Relaxed structures: R-3m BaSiF6(10-10) on C2/c BiVO4(010)

1 cell of BaSiF6(10-10) on 2 of BiVO4(010), with [0001] along [100]; the film is strained by +4.2% and +1.4% in the plane and −1.2% along its normal. The learned potential PET-MAD placed the film on the substrate, for up to three pairs of terminations. DFT then relaxed up to 6 Å on each side of the interface, with the rest of the substrate held and the rest of the film rigid, and the same atoms of each slab alone.

The interface (9 Ba, 16 Bi, 54 F, 64 O, 9 Si and 16 V atoms), relaxed in r2SCAN+rVV10:
168
Lattice="-5.1087 5.1177 0 -5.112 -5.1177 0 0 0 56" pbc="T T F"
O -4.595 -1.139 6.869
O -8.204 1.145 6.864
O -3.094 1.145 6.864
O -4.593 3.979 6.869
Bi -6.381 -2.555 7.84
V -8.945 0.001 7.806
V -3.835 0.001 7.806
Bi -6.38 2.562 7.84
O -5.147 -4.286 8.712
O -7.616 -0.827 8.692
O -2.506 -0.827 8.692
O -5.145 0.831 8.712
O -5.132 -1.796 9.645
O -5.131 3.321 9.645
O -7.636 1.801 9.652
O -2.525 1.801 9.652
V -3.833 -2.56 10.547
Bi -6.386 -0.001 10.549
Bi -1.275 -0.001 10.549
V -3.831 2.557 10.547
O -4.519 -3.791 11.493
O -8.263 -1.323 11.487
O -3.153 -1.323 11.487
O -4.517 1.327 11.493
O -5.676 -1.288 12.595
O -7.1 1.288 12.595
O -1.99 1.288 12.595
O -5.674 3.829 12.595
V -6.389 -2.559 13.517
Bi -8.943 0 13.512
Bi -3.833 0 13.512
V -6.387 2.559 13.517
O -5.112 -3.282 14.433
O -7.666 -1.835 14.433
O -2.555 -1.835 14.433
O -5.11 1.835 14.433
O -5.111 -0.724 15.471
O -7.665 0.723 15.471
O -2.555 0.723 15.471
O -5.109 4.394 15.471
Bi -3.834 -2.559 16.393
V -6.388 0 16.388
V -1.278 0 16.388
Bi -3.832 2.559 16.393
O -5.676 -3.847 17.309
O -7.101 -1.271 17.309
O -1.991 -1.271 17.309
O -5.675 1.271 17.309
O -4.546 -1.271 18.377
O -8.23 1.271 18.377
O -3.12 1.271 18.377
O -4.544 3.847 18.377
Bi -6.389 -2.559 19.294
V -8.943 0 19.299
V -3.833 0 19.299
Bi -6.387 2.559 19.294
O -5.112 -4.394 20.215
O -7.666 -0.724 20.215
O -2.556 -0.723 20.215
O -5.11 0.723 20.215
O -5.111 -1.835 21.254
O -7.665 1.835 21.254
O -2.555 1.835 21.254
O -5.109 3.282 21.254
V -3.834 -2.559 22.17
Bi -6.388 0 22.175
Bi -1.278 0 22.175
V -3.832 2.559 22.17
O -4.547 -3.829 23.091
O -8.231 -1.288 23.091
O -3.12 -1.288 23.091
O -4.545 1.288 23.091
O -5.735 -1.358 24.211
O -7.05 1.324 24.191
O -2.001 1.298 24.175
O -5.684 3.8 24.213
V -6.405 -2.6 25.142
Bi -8.891 0.043 25.141
Bi -3.822 -0.009 25.123
V -6.368 2.564 25.146
O -5.087 -3.31 26.01
O -2.551 -1.78 26.021
O -7.659 -1.766 26.087
O -5.048 1.842 26.066
O -2.56 0.866 26.844
O -7.571 0.84 26.935
O -4.998 -0.805 27.136
O -4.954 4.372 27.062
V -1.276 0.075 27.809
Bi -3.779 2.613 27.809
V -6.374 0.03 27.929
Bi -3.784 -2.488 27.968
O -2.087 -1.076 28.702
O -5.834 -3.833 28.774
O -7.216 -1.036 28.919
O -5.709 1.165 28.955
F -4.395 -1.55 30.132
F -8.866 1.279 30.603
F -2.213 -2.198 31.161
Si -3.815 -2.422 31.527
Ba -6.439 0.159 31.471
F -5.447 -2.67 31.931
F -5.148 4.255 32.18
F -3.856 -0.922 32.317
F -4.651 1.887 32.552
F -8.037 -1.631 32.735
F -3.347 -3.281 32.918
Si -4.489 3.351 33.412
Ba -1.907 0.748 33.474
F -6.049 3.155 34.088
F -6.11 -0.127 34.155
F -9.41 -0.335 34.304
F -3.794 2.47 34.7
F -5.532 -2.399 34.81
F -3.841 -0.716 34.887
Si -5.406 -0.86 35.517
Ba -7.954 1.684 35.543
F -6.956 -1.007 36.203
F -5.302 0.683 36.211
F -1.851 0.689 36.2
F -4.707 -1.581 36.885
F -9.819 0.13 36.86
F -6.391 3.522 36.867
Si -1.142 -0.027 37.552
Ba -3.707 2.536 37.552
F -6.155 -3.582 38.246
F -2.697 -0.154 38.237
F -7.813 1.541 38.234
F -7.244 -0.743 38.902
F -5.56 0.983 38.894
F -5.556 4.39 38.919
Ba -4.56 -1.729 39.587
Si -7.104 0.826 39.587
F -8.659 0.699 40.272
F -7.005 2.389 40.28
F -3.554 2.394 40.269
F -6.413 -3.282 40.929
F -2.985 0.11 40.937
F -6.41 0.125 40.954
Si -2.845 1.679 41.621
Ba -5.41 4.242 41.621
F -7.858 -1.876 42.315
F -4.407 -1.87 42.304
F -4.4 1.552 42.306
F -8.947 0.963 42.971
F -2.151 0.978 42.989
F -7.263 2.689 42.964
Si -3.695 -2.597 43.655
Ba -6.237 -0.051 43.671
F -5.238 -2.74 44.345
F -3.567 -1.058 44.364
F -5.403 4.238 44.49
F -8.223 -1.466 44.998
F -8.066 1.786 45.01
F -4.808 1.945 44.98
Ba -2.11 0.933 45.725
Si -4.613 3.441 45.772
F -5.989 -0.279 46.352
F -6.138 3.288 46.543
F -9.584 -0.154 46.555
F -3.84 2.659 47.014
F -5.44 -2.54 47.072
F -3.735 -0.823 47.093
Ba -7.823 1.532 47.614
Si -5.307 -0.975 47.807
F -6.862 -1.086 48.415
F -5.212 0.572 48.438
F -4.559 -1.735 49.101

The strained slab of R-3m BaSiF6(10-10) alone (9 Ba, 54 F and 9 Si atoms), relaxed in r2SCAN+rVV10:
72
Lattice="-5.1087 5.1177 0 -5.112 -5.1177 0 0 0 33.6" pbc="T T F"
F -4.534 -1.728 7.322
F -8.99 1.082 7.982
F -7.342 2.739 8.01
Si -3.791 -2.488 8.611
Ba -6.398 0.119 8.771
F -5.359 -2.643 9.325
F -3.655 -0.929 9.352
F -5.259 4.122 9.393
F -4.646 1.813 9.847
F -8.077 -1.641 9.862
F -8.22 1.928 10.064
Si -4.49 3.329 10.629
Ba -1.889 0.725 10.674
F -9.396 -0.298 11.423
F -6.135 -0.143 11.363
F -5.991 3.13 11.406
F -3.707 2.526 11.913
F -5.539 -2.411 12.041
F -3.866 -0.719 12.06
Si -5.413 -0.867 12.732
Ba -7.971 1.699 12.723
F -6.957 -1.009 13.411
F -5.303 0.681 13.42
F -1.851 0.687 13.409
F -4.707 -1.583 14.094
F -9.82 0.128 14.069
F -6.392 3.52 14.076
Si -1.143 -0.029 14.761
Ba -3.707 2.534 14.761
F -2.698 -0.156 15.446
F -7.813 1.539 15.443
F -6.156 -3.584 15.455
F -7.245 -0.745 16.111
F -5.561 0.981 16.103
F -5.557 4.388 16.128
Ba -4.561 -1.731 16.795
Si -7.105 0.824 16.796
F -8.66 0.697 17.481
F -7.005 2.387 17.489
F -3.554 2.392 17.478
F -6.414 -3.284 18.138
F -2.986 0.108 18.145
F -6.41 0.123 18.163
Si -2.846 1.677 18.83
Ba -5.41 4.24 18.83
F -7.859 -1.878 19.524
F -4.407 -1.872 19.512
F -4.401 1.55 19.515
F -8.948 0.961 20.18
F -2.151 0.976 20.198
F -7.264 2.687 20.172
Si -3.696 -2.599 20.864
Ba -6.238 -0.053 20.88
F -5.239 -2.742 21.554
F -3.568 -1.06 21.573
F -5.404 4.236 21.698
F -8.223 -1.468 22.207
F -8.066 1.784 22.219
F -4.808 1.943 22.189
Ba -2.11 0.931 22.933
Si -4.614 3.439 22.981
F -5.989 -0.281 23.561
F -9.585 -0.156 23.764
F -6.139 3.286 23.752
F -3.84 2.657 24.223
F -5.441 -2.542 24.28
F -3.736 -0.825 24.302
Ba -7.823 1.53 24.823
Si -5.308 -0.977 25.016
F -6.863 -1.088 25.624
F -5.212 0.57 25.646
F -4.56 -1.737 26.31

The interface (9 Ba, 16 Bi, 54 F, 64 O, 9 Si and 16 V atoms), relaxed in r2SCAN+rVV10:
168
Lattice="-5.1087 5.1177 0 -5.112 -5.1177 0 0 0 56" pbc="T T F"
O -4.989 -1.79 7
O -7.814 1.825 6.971
O -2.704 1.825 6.971
O -4.987 3.327 7
V -3.837 -2.558 7.927
V -3.836 2.559 7.927
Bi -6.379 -0.02 7.958
Bi -1.269 -0.02 7.958
O -4.661 -3.889 8.813
O -8.112 -1.245 8.824
O -3.001 -1.245 8.824
O -4.659 1.229 8.813
O -5.63 -1.258 9.77
O -7.146 1.259 9.769
O -2.035 1.259 9.769
O -5.629 3.86 9.77
V -6.392 -2.56 10.669
Bi -8.941 0.001 10.673
Bi -3.83 0.001 10.673
V -6.391 2.558 10.669
O -5.154 -3.247 11.609
O -7.625 -1.872 11.614
O -2.515 -1.872 11.614
O -5.153 1.871 11.609
O -5.111 -0.724 12.701
O -7.665 0.723 12.701
O -2.555 0.723 12.701
O -5.109 4.394 12.701
Bi -3.834 -2.559 13.622
V -6.388 0 13.617
V -1.278 0 13.617
Bi -3.832 2.559 13.622
O -5.676 -3.847 14.539
O -7.101 -1.271 14.539
O -1.991 -1.271 14.539
O -5.675 1.271 14.539
O -4.546 -1.271 15.606
O -8.23 1.271 15.606
O -3.12 1.271 15.606
O -4.544 3.847 15.606
Bi -6.389 -2.559 16.523
V -8.943 0 16.528
V -3.833 0 16.528
Bi -6.387 2.559 16.523
O -5.112 -4.394 17.444
O -7.666 -0.724 17.444
O -2.556 -0.723 17.444
O -5.11 0.723 17.444
O -5.111 -1.835 18.483
O -7.665 1.835 18.483
O -2.555 1.835 18.483
O -5.109 3.282 18.483
V -3.834 -2.559 19.399
Bi -6.388 0 19.404
Bi -1.278 0 19.404
V -3.832 2.559 19.399
O -4.547 -3.829 20.321
O -8.231 -1.288 20.321
O -3.12 -1.288 20.321
O -4.545 1.288 20.321
O -5.676 -1.288 21.389
O -7.1 1.288 21.389
O -1.99 1.288 21.389
O -5.674 3.829 21.389
V -6.389 -2.559 22.31
Bi -8.943 0 22.305
Bi -3.833 0 22.305
V -6.387 2.559 22.31
O -5.112 -3.282 23.227
O -7.666 -1.835 23.227
O -2.555 -1.835 23.227
O -5.11 1.835 23.227
O -5.141 -0.695 24.294
O -7.623 0.684 24.265
O -2.53 0.7 24.328
O -5.131 4.431 24.359
V -6.394 -0.005 25.21
Bi -3.833 2.583 25.235
Bi -3.839 -2.576 25.272
V -1.296 0.002 25.276
O -7.13 -1.284 26.116
O -5.649 1.315 26.115
O -5.679 -3.814 26.201
O -2.026 -1.28 26.177
O -4.592 -1.416 27.097
O -8.197 1.289 27.078
O -3.029 1.285 27.192
O -4.618 3.76 27.222
Bi -6.426 -2.554 28.017
V -3.81 -0.094 28.006
Bi -6.291 2.394 27.987
V -9.059 0.088 28.058
O -5.135 0.555 28.78
O -5.193 -4.234 28.977
O -7.885 -0.415 29.047
O -2.712 -0.78 29.067
F -4.83 2.968 30.028
F -2.499 2.367 30.492
F -4.133 0.836 31.157
Ba -1.415 -0.06 31.409
Si -3.94 2.457 31.418
F -8.812 -1.018 31.769
F -5.497 -1.348 32.067
F -5.434 2.507 32.231
F -3.133 -1.875 32.453
F -4.761 -3.57 32.662
F -3.055 2.064 32.82
Si -4.601 -1.998 33.312
Ba -7.115 0.533 33.369
F -4.381 -0.429 33.961
F -1.152 -0.373 34.062
F -6.033 -2.147 34.21
F -3.731 -2.691 34.61
F -9.098 -0.927 34.72
F -5.643 2.475 34.778
Ba -2.945 1.487 35.441
Si -5.523 4.039 35.422
F -5.407 -4.639 36.113
F -1.95 -1.211 36.105
F -7.065 0.485 36.102
F -6.497 -1.8 36.77
F -4.813 -0.074 36.762
F -4.809 3.333 36.787
Ba -3.812 -2.786 37.454
Si -6.356 -0.23 37.454
F -7.912 -0.358 38.139
F -6.257 1.332 38.148
F -2.806 1.338 38.137
F -5.666 -4.338 38.797
F -5.662 -0.931 38.822
F -2.238 -0.947 38.804
Si -2.097 0.622 39.489
Ba -4.662 3.185 39.489
F -7.11 -2.933 40.183
F -3.659 -2.927 40.171
F -3.653 0.495 40.174
F -8.2 -0.094 40.839
F -6.516 1.632 40.831
F -1.403 -0.079 40.856
Ba -5.515 -1.08 41.523
Si -8.059 1.475 41.524
F -4.506 -3.77 42.209
F -2.851 -2.08 42.217
F -4.509 3.043 42.206
F -7.369 -2.633 42.866
F -7.365 0.774 42.891
F -3.941 0.759 42.873
Ba -1.23 -0.255 43.573
Si -3.797 2.316 43.557
F -5.34 2.174 44.248
F -8.782 -1.262 44.267
F -5.509 -1.084 44.392
F -4.913 -3.376 44.882
F -3.216 -1.67 44.901
F -3.059 1.582 44.912
Ba -7.324 0.729 45.627
Si -4.719 -1.88 45.675
F -0.982 -0.483 46.254
F -6.244 -2.034 46.445
F -4.578 -0.358 46.457
F -3.945 -2.663 46.916
F -8.949 -1.027 46.996
F -5.542 2.374 46.974
Ba -2.816 1.329 47.517
Si -5.409 3.939 47.709
F -5.317 -4.75 48.34
F -1.856 -1.29 48.317
F -4.662 3.178 49.004
